Relaxed structures: In0.3125Ga0.6875As/In0.75Al0.125Ga0.125As0.0625P0.9375 on InP(001)

Each layer is strained to the substrate's lattice, and an alloy is one quasirandom cell.

Bulk In0.75Al0.125Ga0.125As0.0625P0.9375, strained in its (001) plane (2 Al, 1 As, 2 Ga, 12 In and 15 P atoms), relaxed in r2SCAN+rVV10:
32
Lattice="8.3226 0 0 0 8.3226 0 0 0 11.3544" pbc="T T T"
In 4.2 4.195 0.703
In 8.289 4.159 0.737
In 4.199 8.283 0.72
In 8.288 8.319 0.756
P 2.09 4.165 2.113
P 6.236 4.254 2.227
P 2.091 8.32 2.177
P 6.234 8.217 2.29
In 2.086 2.118 3.619
In 6.239 2.11 3.617
In 2.078 6.207 3.602
Ga 6.241 6.196 3.611
P 4.258 6.142 4.968
P 8.221 6.137 4.973
P 4.175 2.184 5.082
P 8.311 2.182 5.088
Ga 4.198 4.192 6.367
Al 8.288 4.195 6.377
In 4.198 8.295 6.372
In 8.282 8.286 6.383
P 2.086 4.177 7.592
P 6.236 4.256 7.709
P 2.085 0.006 7.761
P 6.232 8.232 7.88
In 2.125 6.209 9.133
Al 6.195 6.211 9.13
In 2.084 2.129 9.166
In 6.239 2.121 9.174
P 4.266 6.232 10.53
As 8.221 6.232 10.522
P 4.171 2.085 10.645
P 8.314 2.084 10.642

A superlattice of the two layers (2 Al, 25 As, 18 Ga, 28 In and 23 P atoms), relaxed in r2SCAN:
96
Lattice="8.3226 0 0 0 8.3226 0 0 0 34.1235" pbc="T T T"
In 0.012 4.198 0.779
Ga 4.16 4.207 0.782
In 0.013 8.282 0.772
In 4.154 8.289 0.785
As 6.153 4.254 2.215
As 2.176 4.184 2.283
As 6.248 8.232 2.301
As 2.08 8.311 2.369
Ga 2.102 2.101 3.681
In 6.23 2.102 3.691
Ga 2.1 6.229 3.693
Ga 6.227 6.224 3.663
As 4.182 6.242 5.047
As 8.305 6.226 5.022
As 0.098 2.089 5.124
As 4.068 2.079 5.151
Ga 0.001 4.189 6.425
Ga 4.161 4.192 6.429
Ga 0.002 8.287 6.432
Ga 4.16 8.289 6.438
As 2.081 4.261 7.738
As 6.227 0.003 7.82
As 6.241 4.158 7.79
As 2.092 8.218 7.77
In 2.1 2.096 9.193
Ga 6.224 2.101 9.189
Ga 2.095 6.22 9.172
Ga 6.227 6.222 9.172
As 0.012 6.235 10.476
As 8.223 2.082 10.59
As 4.146 6.151 10.559
As 4.259 2.182 10.676
In 0.006 4.197 12.095
Ga 4.164 4.205 12.086
In 0.008 8.282 12.082
In 4.158 8.292 12.075
As 6.147 4.278 13.531
As 2.179 4.156 13.589
As 6.241 8.211 13.606
As 2.087 0.011 13.663
Ga 2.107 2.092 15.014
In 6.224 2.097 14.98
Ga 2.098 6.234 14.971
Ga 6.223 6.231 15.001
As 0.006 6.233 16.305
As 4.153 6.254 16.348
As 0.082 2.081 16.416
As 4.085 2.065 16.465
In 4.163 4.2 17.943
In 8.32 4.196 17.927
In 4.162 8.278 17.999
In 8.321 8.279 17.954
P 2.075 4.17 19.363
P 6.247 4.263 19.4
P 2.068 8.315 19.444
P 6.253 8.209 19.481
In 2.07 2.121 20.848
In 6.25 2.113 20.795
In 2.071 6.204 20.844
Ga 6.245 6.191 20.807
P 4.268 6.14 22.168
P 8.209 6.134 22.183
P 4.186 2.184 22.265
P 8.295 2.182 22.297
Ga 4.204 4.188 23.553
Al 8.283 4.193 23.572
In 4.203 8.298 23.557
In 8.275 8.284 23.577
P 2.086 4.175 24.767
P 2.085 0.005 24.939
P 6.237 4.254 24.892
P 6.23 8.232 25.067
In 2.079 2.131 26.335
In 6.241 2.124 26.343
In 2.122 6.206 26.304
Al 6.195 6.207 26.298
P 4.268 6.221 27.681
As 8.217 6.229 27.69
P 4.172 2.095 27.795
P 8.31 2.088 27.81
In 4.208 4.194 29.213
In 4.205 8.284 29.188
In 8.281 4.159 29.261
In 8.28 8.319 29.265
P 2.112 -0.001 30.631
P 2.096 4.164 30.611
P 6.229 4.253 30.76
P 6.206 8.223 30.777
In 2.117 2.099 32.08
In 6.21 2.092 32.13
In 2.1 6.227 32.059
Ga 6.215 6.22 32.109
P 8.241 6.243 33.387
P 0.017 2.076 33.505
P 4.234 6.146 33.488
P 4.149 2.187 33.621
